Relaxed structures from a DFT study of SiCl2 adsorbed on bare Cu(111)

They can include metastable forms and reference structures, such as a clean host or a free molecule. Learned potentials proposed many of the starting structures, and made any amorphous part.

A slab (2 Cl, 64 Cu and 1 Si atoms), relaxed in r2SCAN+rVV10 with the first 32 atoms held:
67
Lattice="10.07 0 0 -5.035 8.7209 0 0 0 27" pbc="T T F"
Cu 0 1.454 5
Cu 2.518 1.454 5
Cu 5.035 1.454 5
Cu 7.553 1.454 5
Cu -1.259 3.634 5
Cu 1.259 3.634 5
Cu 3.776 3.634 5
Cu 6.294 3.634 5
Cu -2.518 5.814 5
Cu 0 5.814 5
Cu 2.518 5.814 5
Cu 5.035 5.814 5
Cu -3.776 7.994 5
Cu -1.259 7.994 5
Cu 1.259 7.994 5
Cu 3.776 7.994 5
Cu 1.259 0.727 7.056
Cu 3.776 0.727 7.056
Cu 6.294 0.727 7.056
Cu 8.811 0.727 7.056
Cu 0 2.907 7.056
Cu 2.518 2.907 7.056
Cu 5.035 2.907 7.056
Cu 7.553 2.907 7.056
Cu -1.259 5.087 7.056
Cu 1.259 5.087 7.056
Cu 3.776 5.087 7.056
Cu 6.294 5.087 7.056
Cu -2.518 7.267 7.056
Cu 0 7.267 7.056
Cu 2.518 7.267 7.056
Cu 5.035 7.267 7.056
Cu 2.491 0.015 9.109
Cu 5.001 0.015 9.097
Cu 7.513 0.023 9.097
Cu 10.034 0.022 9.097
Cu 1.222 2.2 9.097
Cu 3.741 2.2 9.099
Cu 6.261 2.2 9.101
Cu 8.777 2.2 9.097
Cu -0.039 4.384 9.097
Cu 2.475 4.389 9.111
Cu 4.999 4.381 9.102
Cu 7.519 4.379 9.101
Cu -1.289 6.562 9.097
Cu 1.222 6.562 9.079
Cu 3.73 6.563 9.111
Cu 6.259 6.561 9.099
Cu -0.046 1.48 11.134
Cu 2.47 1.482 11.126
Cu 4.992 1.493 11.131
Cu 7.513 1.492 11.139
Cu -1.312 3.648 11.139
Cu 1.208 3.648 11.13
Cu 3.731 3.659 11.129
Cu 6.245 3.661 11.135
Cu -2.574 5.832 11.131
Cu -0.07 5.799 11.139
Cu 4.99 5.84 11.129
Cu -3.825 8.021 11.126
Cu 3.739 8.031 11.13
Cu 1.238 8.062 11.138
Cu 2.473 5.84 11.158
Cu -1.306 8.021 11.159
Si 0.514 6.972 12.987
Cl 1.904 6.165 14.301
Cl -0.9 7.793 14.269

A slab (2 Cl, 64 Cu and 1 Si atoms), relaxed in r2SCAN+rVV10 with the first 32 atoms held:
67
Lattice="10.07 0 0 -5.035 8.7209 0 0 0 27" pbc="T T F"
Cu 0 1.454 5
Cu 2.518 1.454 5
Cu 5.035 1.454 5
Cu 7.553 1.454 5
Cu -1.259 3.634 5
Cu 1.259 3.634 5
Cu 3.776 3.634 5
Cu 6.294 3.634 5
Cu -2.518 5.814 5
Cu 0 5.814 5
Cu 2.518 5.814 5
Cu 5.035 5.814 5
Cu -3.776 7.994 5
Cu -1.259 7.994 5
Cu 1.259 7.994 5
Cu 3.776 7.994 5
Cu 1.259 0.727 7.056
Cu 3.776 0.727 7.056
Cu 6.294 0.727 7.056
Cu 8.811 0.727 7.056
Cu 0 2.907 7.056
Cu 2.518 2.907 7.056
Cu 5.035 2.907 7.056
Cu 7.553 2.907 7.056
Cu -1.259 5.087 7.056
Cu 1.259 5.087 7.056
Cu 3.776 5.087 7.056
Cu 6.294 5.087 7.056
Cu -2.518 7.267 7.056
Cu 0 7.267 7.056
Cu 2.518 7.267 7.056
Cu 5.035 7.267 7.056
Cu 2.495 0.007 9.118
Cu 4.989 0.013 9.113
Cu 7.518 0.02 9.091
Cu 10.04 0.018 9.094
Cu 1.227 2.197 9.084
Cu 3.742 2.197 9.071
Cu 6.26 2.2 9.086
Cu 8.778 2.204 9.089
Cu -0.027 4.39 9.12
Cu 2.492 4.369 9.1
Cu 5 4.375 9.102
Cu 7.516 4.393 9.119
Cu 6.276 6.549 9.117
Cu -1.291 6.568 9.131
Cu 1.213 6.552 9.112
Cu 3.747 6.559 9.094
Cu 2.379 1.445 11.122
Cu -0.071 1.474 11.132
Cu 5.064 1.464 11.122
Cu 7.529 1.475 11.13
Cu -1.304 3.628 11.112
Cu 6.243 3.652 11.145
Cu 2.488 5.851 11.127
Cu 4.983 5.857 11.13
Cu -3.865 8.017 11.119
Cu 1.256 8.026 11.113
Cu 3.731 8.019 11.138
Cu 1.232 3.642 11.158
Cu 3.741 3.727 11.153
Cu -2.591 5.822 11.187
Cu -0.004 5.822 11.177
Cu -1.298 8.077 11.232
Si 3.7 2.157 12.764
Cl -1.283 6.5 13.025
Cl 3.764 2.1 14.8

A slab (2 Cl, 64 Cu and 1 Si atoms), relaxed in rev-vdW-DF2 with the first 32 atoms held:
67
Lattice="10.204 0 0 -5.102 8.8369 0 0 0 27.3591" pbc="T T F"
Cu 0 1.473 5.066
Cu 2.551 1.473 5.066
Cu 5.102 1.473 5.066
Cu 7.653 1.473 5.066
Cu -1.276 3.682 5.066
Cu 1.276 3.682 5.066
Cu 3.826 3.682 5.066
Cu 6.378 3.682 5.066
Cu -2.551 5.891 5.066
Cu 0 5.891 5.066
Cu 2.551 5.891 5.066
Cu 5.102 5.891 5.066
Cu -3.826 8.1 5.066
Cu -1.276 8.1 5.066
Cu 1.276 8.1 5.066
Cu 3.826 8.1 5.066
Cu 1.276 0.737 7.15
Cu 3.826 0.737 7.15
Cu 6.378 0.737 7.15
Cu 8.928 0.737 7.15
Cu 0 2.946 7.15
Cu 2.551 2.946 7.15
Cu 5.102 2.946 7.15
Cu 7.653 2.946 7.15
Cu -1.276 5.155 7.15
Cu 1.276 5.155 7.15
Cu 3.826 5.155 7.15
Cu 6.378 5.155 7.15
Cu -2.551 7.364 7.15
Cu 0 7.364 7.15
Cu 2.552 7.364 7.15
Cu 5.102 7.364 7.15
Cu 2.526 0.014 9.224
Cu 5.073 0.013 9.217
Cu 7.615 0.02 9.218
Cu 10.171 0.021 9.214
Cu 1.241 2.227 9.214
Cu 3.794 2.228 9.217
Cu 6.348 2.228 9.22
Cu 8.896 2.228 9.215
Cu -0.037 4.441 9.218
Cu 2.511 4.444 9.226
Cu 5.069 4.438 9.22
Cu 7.622 4.434 9.22
Cu -1.301 6.646 9.217
Cu 1.24 6.648 9.2
Cu 3.785 6.649 9.226
Cu 6.345 6.647 9.217
Cu -0.04 1.496 11.283
Cu 2.509 1.498 11.274
Cu 5.063 1.51 11.277
Cu 7.619 1.51 11.288
Cu -1.324 3.693 11.288
Cu 1.231 3.693 11.277
Cu 3.787 3.704 11.277
Cu 6.334 3.707 11.284
Cu -2.602 5.906 11.277
Cu -0.066 5.869 11.294
Cu 2.516 5.911 11.292
Cu 5.063 5.915 11.277
Cu -3.869 8.124 11.273
Cu -1.321 8.127 11.296
Cu 3.795 8.133 11.277
Cu 1.261 8.17 11.294
Si 0.551 7.046 13.16
Cl 1.962 6.24 14.478
Cl -0.875 7.86 14.458

A slab (2 Cl, 64 Cu and 1 Si atoms), relaxed in vdW-DF2 with the first 32 atoms held:
67
Lattice="10.6168 0 0 -5.3084 9.1944 0 0 0 28.4661" pbc="T T F"
Cu 0 1.533 5.271
Cu 2.655 1.533 5.271
Cu 5.308 1.533 5.271
Cu 7.963 1.533 5.271
Cu -1.327 3.831 5.271
Cu 1.327 3.831 5.271
Cu 3.981 3.831 5.271
Cu 6.636 3.831 5.271
Cu -2.655 6.13 5.271
Cu 0 6.13 5.271
Cu 2.655 6.13 5.271
Cu 5.308 6.13 5.271
Cu -3.981 8.428 5.271
Cu -1.327 8.428 5.271
Cu 1.327 8.428 5.271
Cu 3.981 8.428 5.271
Cu 1.327 0.766 7.439
Cu 3.981 0.766 7.439
Cu 6.636 0.766 7.439
Cu 9.289 0.766 7.439
Cu 0 3.065 7.439
Cu 2.655 3.065 7.439
Cu 5.308 3.065 7.439
Cu 7.963 3.065 7.439
Cu -1.327 5.363 7.439
Cu 1.327 5.363 7.439
Cu 3.981 5.363 7.439
Cu 6.636 5.363 7.439
Cu -2.655 7.662 7.439
Cu 0 7.662 7.439
Cu 2.655 7.662 7.439
Cu 5.308 7.662 7.439
Cu 2.628 0.015 9.577
Cu 5.298 0 9.599
Cu 7.92 0.008 9.607
Cu 10.586 0.02 9.579
Cu 1.294 2.315 9.58
Cu 3.957 2.31 9.583
Cu 6.616 2.313 9.588
Cu 9.263 2.314 9.585
Cu -0.029 4.63 9.607
Cu 2.622 4.61 9.584
Cu 5.286 4.61 9.588
Cu 7.941 4.607 9.588
Cu -1.332 6.905 9.6
Cu 1.298 6.913 9.591
Cu 3.954 6.917 9.584
Cu 6.614 6.911 9.583
Cu -0.029 1.549 11.744
Cu 2.617 1.558 11.731
Cu 5.283 1.565 11.731
Cu 1.3 3.83 11.733
Cu 3.964 3.835 11.736
Cu 6.608 3.847 11.748
Cu -2.695 6.136 11.731
Cu 2.679 6.115 11.701
Cu 5.297 6.143 11.736
Cu -4.022 8.448 11.731
Cu -1.405 8.473 11.707
Cu 3.969 8.452 11.733
Cu 7.943 1.563 11.752
Cu -1.363 3.833 11.752
Cu -0.058 6.088 11.829
Cu 1.334 8.5 11.829
Si 0.623 7.303 13.739
Cl 2.055 6.476 15.066
Cl -0.819 8.134 15.054

The free adsorbate (2 Cl and 1 Si atoms), relaxed in rev-vdW-DF2:
3
pbc="F F F"
Si -0.809 0.309 0.176
Cl 0.373 0.588 -1.536
Cl 0.436 -0.898 1.359

The free adsorbate (2 Cl and 1 Si atoms), relaxed in vdW-DF2:
3
pbc="F F F"
Si -0.816 0.312 0.178
Cl 0.376 0.599 -1.56
Cl 0.44 -0.911 1.382

A slab (2 Cl, 64 Cu and 1 Si atoms), relaxed in rev-vdW-DF2 with the first 32 atoms held:
67
Lattice="10.204 0 0 -5.102 8.8369 0 0 0 27.3591" pbc="T T F"
Cu 0 1.473 5.066
Cu 2.551 1.473 5.066
Cu 5.102 1.473 5.066
Cu 7.653 1.473 5.066
Cu -1.276 3.682 5.066
Cu 1.276 3.682 5.066
Cu 3.826 3.682 5.066
Cu 6.378 3.682 5.066
Cu -2.551 5.891 5.066
Cu 0 5.891 5.066
Cu 2.551 5.891 5.066
Cu 5.102 5.891 5.066
Cu -3.826 8.1 5.066
Cu -1.276 8.1 5.066
Cu 1.276 8.1 5.066
Cu 3.826 8.1 5.066
Cu 1.276 0.737 7.15
Cu 3.826 0.737 7.15
Cu 6.378 0.737 7.15
Cu 8.928 0.737 7.15
Cu 0 2.946 7.15
Cu 2.551 2.946 7.15
Cu 5.102 2.946 7.15
Cu 7.653 2.946 7.15
Cu -1.276 5.155 7.15
Cu 1.276 5.155 7.15
Cu 3.826 5.155 7.15
Cu 6.378 5.155 7.15
Cu -2.551 7.364 7.15
Cu 0 7.364 7.15
Cu 2.552 7.364 7.15
Cu 5.102 7.364 7.15
Cu 2.53 0.008 9.247
Cu 5.082 0.008 9.244
Cu 7.614 0.01 9.239
Cu 10.166 0.027 9.2
Cu 1.239 2.23 9.201
Cu 3.793 2.225 9.207
Cu 6.351 2.225 9.205
Cu 8.905 2.219 9.205
Cu 2.517 4.434 9.204
Cu 5.07 4.436 9.213
Cu 7.631 4.428 9.221
Cu -1.297 6.65 9.238
Cu 3.794 6.64 9.199
Cu 1.242 6.656 9.248
Cu 6.345 6.655 9.221
Cu -0.031 4.458 9.251
Cu 0.023 1.543 11.283
Cu 2.518 1.518 11.275
Cu 5.047 1.537 11.255
Cu 7.558 1.558 11.277
Cu -1.319 3.695 11.297
Cu 1.261 3.708 11.277
Cu 3.787 3.704 11.287
Cu 6.322 3.721 11.282
Cu -2.616 5.896 11.256
Cu -0.041 5.866 11.333
Cu 2.535 5.87 11.256
Cu 5.071 5.887 11.284
Cu 3.805 8.016 11.264
Cu -3.892 8.128 11.309
Cu -1.362 8.153 11.324
Cu 1.298 8.162 11.377
Si 8.882 0.711 12.914
Cl -0.08 7.378 13.169
Cl 8.818 0.738 14.972

A slab (2 Cl, 64 Cu and 1 Si atoms), relaxed in vdW-DF2 with the first 32 atoms held:
67
Lattice="10.6168 0 0 -5.3084 9.1944 0 0 0 28.4661" pbc="T T F"
Cu 0 1.533 5.271
Cu 2.655 1.533 5.271
Cu 5.308 1.533 5.271
Cu 7.963 1.533 5.271
Cu -1.327 3.831 5.271
Cu 1.327 3.831 5.271
Cu 3.981 3.831 5.271
Cu 6.636 3.831 5.271
Cu -2.655 6.13 5.271
Cu 0 6.13 5.271
Cu 2.655 6.13 5.271
Cu 5.308 6.13 5.271
Cu -3.981 8.428 5.271
Cu -1.327 8.428 5.271
Cu 1.327 8.428 5.271
Cu 3.981 8.428 5.271
Cu 1.327 0.766 7.439
Cu 3.981 0.766 7.439
Cu 6.636 0.766 7.439
Cu 9.289 0.766 7.439
Cu 0 3.065 7.439
Cu 2.655 3.065 7.439
Cu 5.308 3.065 7.439
Cu 7.963 3.065 7.439
Cu -1.327 5.363 7.439
Cu 1.327 5.363 7.439
Cu 3.981 5.363 7.439
Cu 6.636 5.363 7.439
Cu -2.655 7.662 7.439
Cu 0 7.662 7.439
Cu 2.655 7.662 7.439
Cu 5.308 7.662 7.439
Cu 2.636 0.002 9.619
Cu 7.934 0.004 9.629
Cu 10.575 0.029 9.579
Cu 1.293 2.315 9.568
Cu 3.954 2.308 9.566
Cu 6.635 2.303 9.585
Cu 9.278 2.298 9.584
Cu -0.02 4.644 9.622
Cu 2.631 4.604 9.56
Cu 5.285 4.609 9.573
Cu 7.948 4.605 9.578
Cu -1.338 6.918 9.619
Cu 1.297 6.923 9.631
Cu 3.955 6.906 9.566
Cu 6.604 6.928 9.586
Cu -0.015 9.193 9.62
Cu 2.643 1.587 11.732
Cu 5.266 1.605 11.696
Cu -1.367 3.861 11.734
Cu 1.345 3.87 11.73
Cu 6.591 3.869 11.739
Cu -2.726 6.13 11.7
Cu 2.65 6.067 11.697
Cu 5.296 6.094 11.745
Cu 7.873 1.638 11.801
Cu 0.081 1.675 11.771
Cu 3.96 3.842 11.75
Cu -0.039 6.073 11.796
Cu 3.947 8.24 11.757
Cu -4.062 8.46 11.768
Cu -1.453 8.498 11.789
Cu 1.374 8.503 11.815
Si 9.355 0.68 13.36
Cl -0.067 7.694 13.681
Cl 9.304 0.702 15.451
